Relaxed structures from a DFT study of Al(acac)3 adsorbed on hydroxylated α-Al2O3(0001), with 15.3 bridging OH per nm²

They can include metastable forms and reference structures, such as a clean host or a free molecule. Learned potentials proposed many of the starting structures, and made any amorphous part.

The free adsorbate (AlC15H21O6), relaxed in r2SCAN+rVV10:
43
AlC15H21O6
Al 0.008 0.039 -0.071
C -1.036 0.341 -4.112
C -0.407 0.727 -2.807
O -0.597 -0.081 -1.846
C 0.331 1.911 -2.705
C 0.939 2.317 -1.513
C 1.72 3.595 -1.464
O 0.882 1.665 -0.425
H -0.665 -0.642 -4.409
H -0.835 1.061 -4.902
H -2.114 0.244 -3.971
H 0.436 2.534 -3.581
H 1.295 4.243 -0.695
H 2.744 3.372 -1.158
H 1.73 4.117 -2.418
C 0.734 0.41 4.037
C 0.001 0.553 2.737
O 0.616 0.128 1.711
C -1.273 1.13 2.708
C -1.987 1.315 1.52
C -3.335 1.971 1.547
O -1.57 0.962 0.374
H 1.682 0.947 3.97
H 0.162 0.783 4.884
H 0.977 -0.643 4.195
H -1.712 1.465 3.636
H -3.634 2.274 2.547
H -3.321 2.841 0.888
H -4.074 1.277 1.14
C -1.338 -3.828 0.807
C -0.388 -2.752 0.372
O -0.874 -1.58 0.317
C 0.935 -3.07 0.052
C 1.852 -2.113 -0.393
C 3.248 -2.519 -0.76
O 1.588 -0.877 -0.522
H -2.188 -3.848 0.122
H -0.872 -4.81 0.838
H -1.732 -3.578 1.794
H 1.255 -4.099 0.127
H 3.413 -3.589 -0.657
H 3.952 -1.977 -0.126
H 3.449 -2.213 -1.789

A slab (Al50C15H42O90), relaxed in r2SCAN+rVV10 with the first 35 atoms held:
197
Lattice="12.5758 0 0 -6.2879 10.891 0 0 0 31" pbc="T T F"
Al 0.001 0 5
Al 8.085 1.556 5
Al 3.594 3.112 5
Al -0.897 4.668 5
Al 7.187 6.224 5
Al 2.696 7.78 5
Al -1.796 9.335 5
O 11.002 0.59 5.137
O 1.299 1.069 5.137
O 3.871 1.453 5.137
O 6.511 2.146 5.137
O 9.383 2.625 5.137
O -0.621 3.009 5.137
O 2.019 3.702 5.137
O 4.892 4.181 5.137
O 7.464 4.565 5.137
O -2.472 5.258 5.137
O 0.401 5.737 5.137
O 2.972 6.121 5.137
O 5.612 6.814 5.137
O -4.091 7.293 5.137
O -1.519 7.677 5.137
O 1.121 8.369 5.137
O 3.994 8.848 5.137
O 6.565 9.233 5.137
O -3.37 9.925 5.137
O -0.498 10.404 5.137
O 2.074 10.789 5.137
Al 5.391 1.038 6.002
Al 0.899 2.594 6.002
Al 8.984 4.149 6.002
Al 4.492 5.705 6.002
Al 0.001 7.261 6.002
Al -4.49 8.817 6.002
Al 3.594 10.373 6.002
Al 2.696 0.519 6.281
Al 10.78 2.074 6.28
Al 6.288 3.631 6.282
Al 1.797 5.186 6.28
Al -2.695 6.743 6.281
Al 5.392 8.299 6.281
Al 0.897 9.856 6.28
O 4.275 0.067 7.279
O 6.789 0.561 7.278
O 9.6 0.934 7.279
O -0.215 1.619 7.28
O 2.297 2.116 7.275
O 5.106 2.492 7.278
O 7.868 3.177 7.284
O 10.38 3.669 7.275
O 0.611 4.045 7.277
O 3.377 4.737 7.279
O 5.89 5.229 7.28
O 8.698 5.6 7.281
O -1.115 6.287 7.28
O 1.398 6.783 7.28
O 4.208 7.157 7.281
O 6.97 7.843 7.284
O -3.09 8.336 7.279
O -0.285 8.711 7.279
O 2.479 9.402 7.278
O 4.995 9.894 7.278
O -4.773 10.265 7.279
Al 3.593 3.113 8.149
Al -0.901 4.664 8.147
Al 2.695 7.781 8.144
Al 8.085 1.554 8.154
Al 7.187 6.22 8.155
Al -1.796 9.338 8.155
Al -6.282 10.888 8.152
Al 5.385 1.044 8.614
Al 0.899 2.59 8.61
Al 8.974 4.145 8.613
Al 4.487 5.707 8.614
Al -0.001 7.262 8.607
Al -4.487 8.816 8.613
Al 3.595 10.377 8.607
O 2.202 3.602 9.449
O 8.367 0.13 9.455
O 11.191 0.467 9.473
O 1.115 0.958 9.463
O 3.864 1.684 9.458
O 6.691 2.04 9.474
O 9.2 2.52 9.47
O -0.629 3.219 9.457
O 4.703 4.083 9.468
O 7.458 4.788 9.471
O -2.292 5.133 9.467
O 0.205 5.629 9.47
O 2.963 6.355 9.468
O 5.793 6.7 9.48
O 8.3 7.185 9.472
O -1.514 7.888 9.469
O 1.301 8.27 9.469
O 3.817 8.746 9.459
O 6.57 9.449 9.469
O -3.179 9.801 9.468
O -0.683 10.3 9.458
Al 2.706 0.515 10.391
Al 10.784 2.053 10.389
Al 6.277 3.629 10.406
Al 1.786 5.191 10.382
Al -2.691 6.734 10.379
Al 5.397 8.294 10.389
Al 0.901 9.888 10.385
Al -0.004 0.009 10.726
Al 8.071 1.589 10.73
Al 3.557 3.145 10.716
Al -0.929 4.64 10.716
Al 7.167 6.237 10.73
Al 2.686 7.823 10.7
Al -1.788 9.343 10.732
O 6.937 0.471 11.582
H 4.823 0.614 11.616
O 9.611 1.088 11.57
O -0.409 1.529 11.632
O 2.41 2.021 11.574
H 0.365 2.119 11.63
O 5.086 2.683 11.584
O 7.666 3.107 11.635
O 10.538 3.524 11.625
O 0.625 4.248 11.551
O 3.147 4.681 11.613
O 6.044 5.116 11.632
O 8.714 5.765 11.572
O -1.336 6.165 11.624
H -0.492 6.633 11.616
O 1.493 6.742 11.602
O 4.202 7.329 11.579
O 6.773 7.761 11.641
O -2.907 8.211 11.627
O -0.247 9.002 11.641
O 2.294 9.34 11.608
O 5.161 9.768 11.626
H 3.036 9.967 11.639
O -4.753 10.429 11.575
O -2.212 10.884 11.591
H 8.412 3.729 11.654
H 3.902 5.291 11.659
H 7.523 8.381 11.653
H 0.189 8.167 11.839
H 7.228 0.079 12.408
H -1.621 3.237 12.442
H 6.446 4.783 12.439
H 1.877 6.448 12.438
H -2.478 7.924 12.437
H 5.596 9.46 12.426
H 9.758 1.364 12.474
H 2.707 1.86 12.474
H 5.136 2.947 12.506
H 0.891 4.178 12.472
H 8.869 6.046 12.474
H 4.306 7.662 12.471
H -4.54 10.694 12.474
H 5.727 1.028 13.644
H -0.528 5.74 13.675
H -1.165 10.28 13.981
H 5.505 6.502 14.056
H 12.139 0.233 14.256
C 5.129 0.422 14.321
H 0.104 7.282 14.308
O 3.664 2.273 14.356
C 3.764 0.997 14.454
O 1.472 4.31 14.466
C 0.06 6.204 14.467
C 1.414 5.588 14.578
H -3.54 10.005 14.586
C 2.653 0.184 14.708
H 2.438 7.46 14.73
C 2.536 6.384 14.8
H 6.699 9.719 14.944
C 5.023 6.67 15.027
C 1.423 0.728 15.099
C 3.789 5.823 15.09
H 4.791 7.732 15.111
C -6.102 10.775 15.088
H 5.581 0.483 15.319
O 3.949 4.602 15.396
H -0.447 6.006 15.417
O 1.272 1.942 15.452
Al 2.609 3.278 15.557
H 5.728 6.374 15.803
H 12.192 0.029 16.007
O 3.603 2.344 16.885
O 1.694 4.154 16.978
C 3.369 2.178 18.123
C 1.611 3.86 18.21
H 4.134 0.21 18.323
H -0.38 4.476 18.596
H 5.286 1.477 18.704
C 4.243 1.178 18.818
C 2.384 2.873 18.828
H 0.827 5.719 18.871
C 0.618 4.655 19.002
H 4.005 1.076 19.875
H 2.251 2.68 19.882
H 0.629 4.406 20.061

A slab (Al50C15H42O90), relaxed in r2SCAN+rVV10 with the first 35 atoms held:
197
Lattice="12.5758 0 0 -6.2879 10.891 0 0 0 31" pbc="T T F"
Al 0.001 0 5
Al 8.085 1.556 5
Al 3.594 3.112 5
Al -0.897 4.668 5
Al 7.187 6.224 5
Al 2.696 7.78 5
Al -1.796 9.335 5
O 11.002 0.59 5.137
O 1.299 1.069 5.137
O 3.871 1.453 5.137
O 6.511 2.146 5.137
O 9.383 2.625 5.137
O -0.621 3.009 5.137
O 2.019 3.702 5.137
O 4.892 4.181 5.137
O 7.464 4.565 5.137
O -2.472 5.258 5.137
O 0.401 5.737 5.137
O 2.972 6.121 5.137
O 5.612 6.814 5.137
O -4.091 7.293 5.137
O -1.519 7.677 5.137
O 1.121 8.369 5.137
O 3.994 8.848 5.137
O 6.565 9.233 5.137
O -3.37 9.925 5.137
O -0.498 10.404 5.137
O 2.074 10.789 5.137
Al 5.391 1.038 6.002
Al 0.899 2.594 6.002
Al 8.984 4.149 6.002
Al 4.492 5.705 6.002
Al 0.001 7.261 6.002
Al -4.49 8.817 6.002
Al 3.594 10.373 6.002
Al 2.696 0.519 6.281
Al 10.78 2.075 6.28
Al 6.289 3.631 6.281
Al 1.797 5.187 6.281
Al -2.694 6.742 6.281
Al 5.391 8.299 6.281
Al 0.898 9.854 6.28
O 4.275 0.065 7.281
O 6.789 0.559 7.277
O 9.598 0.932 7.278
O -0.216 1.621 7.282
O 2.297 2.115 7.279
O 5.106 2.489 7.279
O 7.868 3.178 7.278
O 10.382 3.672 7.276
O 0.616 4.045 7.278
O 3.378 4.733 7.282
O 5.89 5.228 7.28
O 8.699 5.601 7.279
O -1.114 6.289 7.28
O 1.399 6.783 7.277
O 4.209 7.157 7.279
O 6.97 7.844 7.283
O -3.093 8.338 7.28
O -0.284 8.712 7.28
O 2.478 9.401 7.279
O 4.993 9.895 7.279
O -4.775 10.268 7.28
Al 8.085 1.557 8.147
Al -0.897 4.666 8.149
Al 2.697 7.779 8.146
Al 3.595 3.11 8.154
Al 7.188 6.221 8.154
Al -1.796 9.334 8.153
Al -6.285 10.889 8.152
Al 5.387 1.038 8.612
Al 0.897 2.595 8.611
Al 8.98 4.152 8.612
Al 4.491 5.704 8.612
Al -0.005 7.262 8.611
Al -4.494 8.815 8.614
Al 3.59 10.375 8.609
O 8.361 0.12 9.462
O 11.183 0.477 9.474
O 1.111 0.966 9.469
O 3.869 1.676 9.466
O 6.694 2.034 9.463
O 9.196 2.519 9.455
O -0.622 3.232 9.46
O 2.207 3.589 9.468
O 4.707 4.076 9.471
O 7.46 4.788 9.463
O -2.286 5.148 9.465
O 0.216 5.633 9.463
O 2.971 6.345 9.461
O 5.793 6.7 9.475
O 8.297 7.185 9.471
O -1.522 7.898 9.468
O 1.303 8.259 9.466
O 3.806 8.747 9.462
O 6.563 9.457 9.466
O -3.188 9.812 9.47
O -0.686 10.298 9.465
Al 2.697 0.518 10.388
Al 10.776 2.075 10.384
Al 6.291 3.628 10.395
Al 1.801 5.185 10.381
Al -2.694 6.738 10.397
Al 5.389 8.298 10.383
Al 0.896 9.855 10.384
Al 12.553 0.025 10.726
Al 8.062 1.575 10.713
Al 3.576 3.132 10.728
Al -0.915 4.686 10.716
Al 7.167 6.236 10.727
Al 2.667 7.801 10.712
Al -1.819 9.352 10.725
O 6.933 0.442 11.598
H 4.824 0.599 11.649
O 9.597 1.115 11.582
O -0.424 1.547 11.633
O 2.451 1.999 11.617
H 0.327 2.165 11.643
O 5.115 2.655 11.573
O 7.663 3.091 11.622
O -2.054 3.56 11.585
O 0.63 4.207 11.554
O 3.173 4.657 11.632
O 6.049 5.106 11.621
O 8.709 5.766 11.569
O -1.315 6.203 11.635
O 1.548 6.667 11.608
O 4.203 7.338 11.572
O 6.767 7.766 11.626
O -2.946 8.222 11.609
H 7.527 8.373 11.646
O -0.275 8.877 11.568
O 2.275 9.323 11.628
O 5.147 9.778 11.622
H 3.025 9.942 11.642
O -4.769 10.437 11.572
O -2.218 10.875 11.63
H 8.411 3.709 11.655
H 3.93 5.267 11.654
H -0.564 6.822 11.654
H 7.336 0.163 12.423
H 2.862 1.709 12.436
H -1.714 3.269 12.434
H 1.956 6.377 12.428
H 5.571 9.486 12.432
H 9.706 1.496 12.458
H 5.307 2.893 12.481
H 0.811 4.452 12.46
H 6.426 4.826 12.46
H 8.876 5.935 12.496
H 4.297 7.687 12.458
H -2.585 7.938 12.452
H -0.11 9.14 12.473
H -4.597 10.7 12.475
H 5.869 6.966 13.533
H -0.901 4.939 13.895
H 2.639 10.837 14.016
H -0.221 3.296 14.139
H 4.722 5.804 14.182
H 10.724 1.602 14.365
C 5.346 6.659 14.448
H 7.254 0.389 14.503
C -0.816 4.093 14.585
C 8.31 0.434 14.772
C 9.996 2.304 14.757
H 4.726 7.481 14.808
C 8.692 1.862 15.024
C 10.382 3.637 14.953
O 6.976 5.156 15.226
O 9.616 4.533 15.431
O 7.782 2.602 15.513
H -0.321 4.458 15.488
C 6.371 6.257 15.453
H 2.133 10.771 15.71
Al 8.067 4.226 16.438
C 6.658 7.104 16.529
H 6.1 8.025 16.622
O 8.393 5.788 17.424
C 7.691 6.848 17.433
O 6.517 3.859 17.452
O 9.136 3.291 17.695
H 4.364 2.458 18.086
C 6.374 3.043 18.415
H -3.486 8.144 18.362
H 7.415 8.742 18.443
C -4.531 7.855 18.485
C 8.762 2.531 18.639
H 10.458 1.252 18.655
C 4.97 2.856 18.903
C 7.428 2.348 19.019
H 4.548 3.829 19.163
C 9.86 1.818 19.372
H 7.958 7.39 19.469
H 7.207 1.678 19.837
H 4.908 2.188 19.759
H 10.523 2.56 19.821
H 9.485 1.152 20.146

A slab (Al50C15H42O90), relaxed in r2SCAN+rVV10 with the first 35 atoms held:
197
Lattice="12.5758 0 0 -6.2879 10.891 0 0 0 31" pbc="T T F"
Al 0.001 0 5
Al 8.085 1.556 5
Al 3.594 3.112 5
Al -0.897 4.668 5
Al 7.187 6.224 5
Al 2.696 7.78 5
Al -1.796 9.335 5
O 11.002 0.59 5.137
O 1.299 1.069 5.137
O 3.871 1.453 5.137
O 6.511 2.146 5.137
O 9.383 2.625 5.137
O -0.621 3.009 5.137
O 2.019 3.702 5.137
O 4.892 4.181 5.137
O 7.464 4.565 5.137
O -2.472 5.258 5.137
O 0.401 5.737 5.137
O 2.972 6.121 5.137
O 5.612 6.814 5.137
O -4.091 7.293 5.137
O -1.519 7.677 5.137
O 1.121 8.369 5.137
O 3.994 8.848 5.137
O 6.565 9.233 5.137
O -3.37 9.925 5.137
O -0.498 10.404 5.137
O 2.074 10.789 5.137
Al 5.391 1.038 6.002
Al 0.899 2.594 6.002
Al 8.984 4.149 6.002
Al 4.492 5.705 6.002
Al 0.001 7.261 6.002
Al -4.49 8.817 6.002
Al 3.594 10.373 6.002
Al 2.696 0.519 6.281
Al 10.781 2.075 6.281
Al 6.288 3.632 6.281
Al 1.798 5.186 6.281
Al -2.694 6.742 6.281
Al 5.391 8.299 6.281
Al 0.898 9.854 6.28
O 4.277 0.064 7.28
O 6.788 0.559 7.281
O 9.595 0.932 7.282
O -0.216 1.62 7.28
O 2.301 2.114 7.28
O 5.106 2.488 7.28
O 7.868 3.178 7.281
O 10.384 3.67 7.278
O 0.618 4.043 7.279
O 3.377 4.734 7.281
O 5.891 5.228 7.277
O 8.702 5.6 7.278
O -1.113 6.287 7.281
O 1.399 6.783 7.277
O 4.207 7.158 7.276
O 6.971 7.845 7.28
O -3.092 8.336 7.276
O -0.285 8.712 7.281
O 2.476 9.404 7.282
O 4.991 9.896 7.278
O -4.774 10.268 7.277
Al 8.083 1.559 8.149
Al 2.695 7.778 8.145
Al -6.285 10.889 8.149
Al 3.596 3.113 8.159
Al -0.893 4.663 8.152
Al 7.189 6.222 8.153
Al -1.798 9.333 8.15
Al 5.389 1.038 8.609
Al 0.904 2.592 8.613
Al 8.985 4.153 8.61
Al 4.49 5.707 8.611
Al -0.004 7.257 8.614
Al -4.493 8.812 8.609
Al 3.586 10.379 8.612
O 8.348 0.129 9.475
O 11.184 0.478 9.471
O 1.115 0.962 9.464
O 3.877 1.664 9.47
O 6.69 2.042 9.474
O 9.205 2.519 9.46
O -0.614 3.229 9.466
O 2.212 3.579 9.474
O 4.704 4.077 9.462
O 7.466 4.795 9.458
O -2.282 5.138 9.47
O 0.223 5.627 9.465
O 2.973 6.349 9.46
O 5.797 6.706 9.462
O 8.303 7.183 9.467
O -1.527 7.888 9.466
O 1.299 8.259 9.467
O 3.804 8.748 9.46
O 6.564 9.457 9.459
O -3.186 9.806 9.46
O -0.693 10.297 9.471
Al 2.703 0.507 10.381
Al 10.788 2.073 10.388
Al 6.291 3.663 10.391
Al 1.814 5.178 10.385
Al -2.692 6.722 10.406
Al 5.389 8.3 10.376
Al 0.878 9.854 10.387
Al 12.562 0.022 10.722
Al 8.076 1.596 10.712
Al 3.601 3.111 10.74
Al -0.906 4.684 10.722
Al 7.172 6.248 10.727
Al 2.669 7.809 10.709
Al -1.833 9.307 10.722
O 6.87 0.514 11.616
O 9.597 1.096 11.573
O -0.416 1.539 11.634
O 2.473 1.98 11.614
O 5.148 2.765 11.633
O 7.682 3.116 11.607
O -2.034 3.549 11.609
H 8.426 3.741 11.64
O 0.633 4.212 11.579
O 3.184 4.648 11.621
O 6.023 5.143 11.584
H 3.954 5.242 11.647
O 8.706 5.753 11.573
O -1.317 6.194 11.631
O 1.561 6.669 11.613
O 4.209 7.347 11.567
O 6.774 7.782 11.608
O -2.966 8.198 11.601
H 7.53 8.396 11.586
O -0.279 8.902 11.57
O 2.265 9.36 11.593
O 5.144 9.784 11.607
H 3.013 9.981 11.615
O -4.762 10.434 11.562
O -2.241 10.816 11.646
H 4.893 0.385 11.692
H 0.334 2.158 11.655
H -0.577 6.822 11.673
H 5.581 1.916 11.779
H -1.636 3.269 12.436
H 6.285 4.772 12.43
H 1.988 6.356 12.415
H 5.551 9.493 12.426
H 7.176 0.224 12.481
H 9.749 1.377 12.475
H 2.845 1.689 12.451
H 0.772 4.522 12.475
H 8.889 5.997 12.48
H 4.379 7.605 12.472
H -2.693 8.025 12.507
H -0.154 9.009 12.52
H -4.562 10.71 12.459
H 2.205 8.504 13.46
H 7.212 8.386 13.714
H 4.648 2.356 13.878
C 2.187 8.015 14.436
H 6.536 9.893 14.407
H 2.822 7.127 14.458
C 7.276 9.103 14.537
H 1.748 0.804 14.634
O -0.094 8.612 14.587
C 2.59 0.132 14.739
O -2.971 8.781 14.71
C -3.914 9.646 14.658
C 4.101 2.144 14.805
H 3.168 2.705 14.776
C 3.874 0.672 14.929
C 0.79 7.72 14.86
H 2.583 8.732 15.165
O -1.398 10.848 15.207
H 7.059 8.56 15.461
H 4.725 2.489 15.631
C 0.508 6.552 15.569
H 1.279 5.799 15.657
Al -1.465 9.049 15.8
C -0.719 6.346 16.206
H -1.908 4.601 16.329
O -1.613 7.242 16.305
H -0.21 4.324 16.778
C -1.039 5.026 16.837
O -0.037 9.412 17.004
O -2.676 9.495 17.196
H 8.128 0.211 17.868
H -1.324 5.179 17.88
C -0.042 10.146 18.041
C -2.475 10.222 18.217
H 1.938 0.316 18.289
C 1.305 10.491 18.599
H 1.884 9.576 18.733
C -1.206 10.612 18.658
C -3.702 10.644 18.966
H -4.258 9.755 19.27
H 7.531 0.14 19.542
H 5.166 0.34 19.539
H 2.814 0.359 19.84

A slab (Al50C15H42O90), relaxed in r2SCAN+rVV10 with the first 35 atoms held:
197
Lattice="12.5758 0 0 -6.2879 10.891 0 0 0 31" pbc="T T F"
Al 0.001 0 5
Al 8.085 1.556 5
Al 3.594 3.112 5
Al -0.897 4.668 5
Al 7.187 6.224 5
Al 2.696 7.78 5
Al -1.796 9.335 5
O 11.002 0.59 5.137
O 1.299 1.069 5.137
O 3.871 1.453 5.137
O 6.511 2.146 5.137
O 9.383 2.625 5.137
O -0.621 3.009 5.137
O 2.019 3.702 5.137
O 4.892 4.181 5.137
O 7.464 4.565 5.137
O -2.472 5.258 5.137
O 0.401 5.737 5.137
O 2.972 6.121 5.137
O 5.612 6.814 5.137
O -4.091 7.293 5.137
O -1.519 7.677 5.137
O 1.121 8.369 5.137
O 3.994 8.848 5.137
O 6.565 9.233 5.137
O -3.37 9.925 5.137
O -0.498 10.404 5.137
O 2.074 10.789 5.137
Al 5.391 1.038 6.002
Al 0.899 2.594 6.002
Al 8.984 4.149 6.002
Al 4.492 5.705 6.002
Al 0.001 7.261 6.002
Al -4.49 8.817 6.002
Al 3.594 10.373 6.002
Al 2.696 0.519 6.28
Al 10.78 2.075 6.28
Al 6.289 3.631 6.281
Al 1.797 5.188 6.281
Al -2.694 6.743 6.281
Al 5.39 8.298 6.281
Al 0.899 9.854 6.281
O 4.275 0.065 7.282
O 6.789 0.559 7.279
O 9.598 0.933 7.279
O -0.216 1.622 7.279
O 2.298 2.115 7.277
O 5.107 2.488 7.278
O 7.868 3.177 7.281
O 10.382 3.671 7.278
O 0.615 4.045 7.278
O 3.377 4.733 7.28
O 5.89 5.226 7.276
O 8.699 5.6 7.28
O -1.115 6.289 7.281
O 1.398 6.783 7.279
O 4.207 7.156 7.278
O 6.971 7.845 7.279
O -3.092 8.339 7.279
O -0.284 8.712 7.28
O 2.478 9.4 7.281
O 4.992 9.894 7.278
O -4.774 10.268 7.279
Al 3.597 3.111 8.147
Al -0.897 4.667 8.149
Al -6.286 10.89 8.149
Al 8.086 1.555 8.153
Al 7.186 6.223 8.151
Al 2.696 7.777 8.153
Al -1.795 9.334 8.153
Al 5.391 1.039 8.613
Al 0.897 2.594 8.609
Al 8.977 4.151 8.613
Al 4.49 5.705 8.612
Al -0.002 7.264 8.613
Al -4.494 8.816 8.611
Al 3.59 10.373 8.612
O 8.36 0.122 9.464
O 11.187 0.479 9.465
O 1.113 0.965 9.463
O 3.871 1.676 9.463
O 6.693 2.035 9.473
O 9.198 2.521 9.465
O -0.619 3.233 9.462
O 2.201 3.589 9.468
O 4.707 4.072 9.463
O 7.457 4.787 9.465
O -2.289 5.145 9.47
O 0.214 5.634 9.467
O 2.969 6.345 9.461
O 5.797 6.704 9.461
O 8.298 7.189 9.464
O -1.521 7.899 9.468
O 1.304 8.258 9.471
O 3.806 8.742 9.467
O 6.564 9.456 9.464
O -3.188 9.811 9.474
O -0.685 10.299 9.468
Al 2.696 0.517 10.382
Al 10.782 2.073 10.381
Al 6.288 3.63 10.404
Al 1.799 5.188 10.382
Al -2.7 6.738 10.39
Al 5.39 8.295 10.387
Al 0.902 9.855 10.389
Al 12.553 0.018 10.718
Al 8.065 1.581 10.725
Al 3.577 3.129 10.712
Al -0.919 4.687 10.717
Al 7.163 6.239 10.72
Al 2.675 7.802 10.728
Al -1.817 9.355 10.726
O 6.938 0.448 11.609
O 9.608 1.099 11.564
O -0.419 1.539 11.63
O 2.452 1.999 11.61
O 5.107 2.665 11.585
O 7.665 3.102 11.629
O -2.034 3.549 11.604
H 8.399 3.739 11.644
O 0.622 4.217 11.579
O 3.178 4.661 11.606
O 6.022 5.122 11.598
H 3.939 5.269 11.63
O 8.703 5.771 11.565
O -1.315 6.207 11.636
O 1.551 6.667 11.616
H -0.559 6.819 11.645
O 4.218 7.323 11.564
O 6.763 7.764 11.623
O -2.932 8.219 11.626
H 7.512 8.383 11.642
O -0.275 8.88 11.572
O 2.271 9.324 11.629
O 5.135 9.78 11.601
O -4.77 10.443 11.572
O -2.219 10.879 11.631
H 4.824 0.601 11.654
H 0.334 2.154 11.653
H 3.027 9.934 11.652
H 7.325 0.17 12.443
H 2.876 1.696 12.417
H -1.621 3.245 12.415
H 1.955 6.396 12.444
H -2.49 7.885 12.411
H 5.499 9.484 12.438
H 9.79 1.334 12.473
H 5.269 2.941 12.489
H 0.748 4.54 12.471
H 6.296 4.902 12.493
H 8.784 6.063 12.477
H 4.422 7.489 12.485
H -0.103 9.144 12.475
H -4.641 10.769 12.462
H 2.79 3.768 13.491
H -4.164 9.008 13.737
H 9.099 3.439 13.924
H -2.235 4.683 14.208
H 6.734 9.341 14.268
H -3.093 6.873 14.388
C 2.761 3.486 14.549
C -4.902 8.856 14.524
C 9.473 4.181 14.634
H 3.339 2.563 14.658
C 8.512 6.503 14.695
C 7.441 7.405 14.8
H 1.733 3.308 14.863
C 8.358 5.133 14.929
O 4.66 4.77 15.075
O 6.269 7.063 15.158
C 3.432 4.554 15.347
O 7.281 4.614 15.369
H -4.532 9.315 15.447
H 9.747 3.654 15.552
Al 5.897 5.563 16.236
C 2.712 5.266 16.313
H 1.661 5.051 16.439
C 3.297 6.264 17.097
O 4.538 6.54 17.08
O 5.638 4.067 17.372
O 7.136 6.27 17.489
H 2.571 8.138 17.77
H 6.164 1.536 17.961
H 1.409 6.809 17.999
C 2.46 7.084 18.032
H -2.962 6.729 18.215
C 6.427 3.617 18.259
C 7.803 5.636 18.364
C 6.105 2.251 18.785
C 7.53 4.321 18.753
C -3.646 6.396 18.998
H 2.84 6.968 19.049
H 5.074 2.239 19.142
H 8.149 3.86 19.509
H -4.045 7.293 19.474
H 6.775 1.94 19.584
H -3.103 5.804 19.732

A slab (Al49H21O84), relaxed in r2SCAN+rVV10 with the first 35 atoms held:
154
Lattice="12.5758 0 0 -6.2879 10.891 0 0 0 24" pbc="T T F"
Al 0.001 0 5
Al 8.085 1.556 5
Al 3.594 3.112 5
Al -0.897 4.668 5
Al 7.187 6.224 5
Al 2.696 7.78 5
Al -1.796 9.335 5
O 11.002 0.59 5.137
O 1.299 1.069 5.137
O 3.871 1.453 5.137
O 6.511 2.146 5.137
O 9.383 2.625 5.137
O -0.621 3.009 5.137
O 2.019 3.702 5.137
O 4.892 4.181 5.137
O 7.464 4.565 5.137
O -2.472 5.258 5.137
O 0.401 5.737 5.137
O 2.972 6.121 5.137
O 5.612 6.814 5.137
O -4.091 7.293 5.137
O -1.519 7.677 5.137
O 1.121 8.369 5.137
O 3.994 8.848 5.137
O 6.565 9.233 5.137
O -3.37 9.925 5.137
O -0.498 10.404 5.137
O 2.074 10.789 5.137
Al 5.391 1.038 6.002
Al 0.899 2.594 6.002
Al 8.984 4.149 6.002
Al 4.492 5.705 6.002
Al 0.001 7.261 6.002
Al -4.49 8.817 6.002
Al 3.594 10.373 6.002
Al 2.697 0.519 6.281
Al 10.78 2.074 6.28
Al 6.289 3.631 6.282
Al 1.797 5.186 6.28
Al -2.694 6.743 6.281
Al 5.391 8.299 6.281
Al 0.897 9.856 6.281
O 4.275 0.067 7.28
O 6.788 0.561 7.277
O 9.599 0.933 7.278
O -0.215 1.62 7.281
O 2.297 2.116 7.278
O 5.106 2.492 7.278
O 7.869 3.178 7.281
O 10.382 3.67 7.277
O 0.614 4.045 7.28
O 3.375 4.736 7.283
O 5.889 5.228 7.279
O 8.7 5.6 7.279
O -1.114 6.288 7.28
O 1.398 6.782 7.281
O 4.205 7.156 7.28
O 6.971 7.844 7.281
O -3.089 8.337 7.279
O -0.284 8.711 7.28
O 2.478 9.402 7.279
O 4.993 9.894 7.276
O -4.772 10.267 7.278
Al -0.9 4.666 8.146
Al 2.693 7.782 8.146
Al -6.283 10.886 8.149
Al 8.085 1.555 8.155
Al 3.595 3.111 8.152
Al 7.188 6.222 8.151
Al -1.795 9.338 8.159
Al 5.388 1.042 8.614
Al 0.898 2.588 8.61
Al 8.977 4.147 8.611
Al 4.487 5.709 8.612
Al -0.003 7.265 8.609
Al -4.486 8.815 8.613
Al 3.591 10.377 8.608
O 8.363 0.129 9.457
O 11.192 0.471 9.465
O 1.119 0.961 9.466
O 3.869 1.684 9.462
O 6.695 2.042 9.465
O 9.199 2.52 9.468
O -0.625 3.223 9.461
O 2.198 3.593 9.467
O 4.699 4.083 9.47
O 7.46 4.79 9.463
O -2.291 5.138 9.467
O 0.206 5.632 9.471
O 2.962 6.351 9.472
O 5.795 6.703 9.468
O 8.302 7.186 9.469
O -1.515 7.886 9.472
O 1.301 8.265 9.472
O 3.814 8.743 9.456
O 6.569 9.453 9.462
O -3.178 9.803 9.47
O -0.686 10.3 9.461
Al 2.711 0.511 10.385
Al 10.78 2.054 10.386
Al 6.285 3.633 10.39
Al 1.786 5.189 10.373
Al -2.691 6.735 10.39
Al 5.396 8.296 10.385
Al 0.9 9.886 10.395
Al 12.566 0.013 10.72
Al 8.067 1.588 10.733
Al 3.562 3.143 10.727
Al -0.937 4.648 10.713
Al 7.167 6.243 10.722
Al 2.685 7.823 10.706
Al -1.789 9.339 10.74
O 6.919 0.479 11.578
H 4.841 0.581 11.647
O 9.608 1.086 11.561
O -0.415 1.532 11.627
O 2.447 2.001 11.614
H 0.343 2.139 11.643
O 5.103 2.676 11.571
O 7.661 3.11 11.629
O 10.523 3.527 11.609
O 0.621 4.222 11.556
O 3.144 4.681 11.623
O 6.036 5.12 11.608
H 3.901 5.292 11.648
O 8.707 5.765 11.57
O -1.336 6.154 11.648
O 1.493 6.729 11.618
O 4.204 7.322 11.57
O 6.766 7.764 11.628
O -2.914 8.207 11.62
H 7.514 8.385 11.648
O -0.248 9.005 11.634
O 2.29 9.338 11.606
O 5.149 9.774 11.607
H 3.033 9.964 11.64
O -4.757 10.427 11.565
O -2.214 10.876 11.612
H 8.408 3.731 11.651
H -0.502 6.639 11.656
H 0.183 8.185 11.889
H 7.147 0.116 12.436
H 2.856 1.706 12.432
H -1.668 3.248 12.442
H 6.422 4.835 12.439
H 1.878 6.436 12.449
H 5.542 9.492 12.436
H 9.774 1.313 12.475
H 5.282 2.907 12.481
H 0.81 4.399 12.476
H 8.867 6.036 12.474
H 4.364 7.603 12.471
H -2.521 7.953 12.458
H -4.582 10.677 12.472
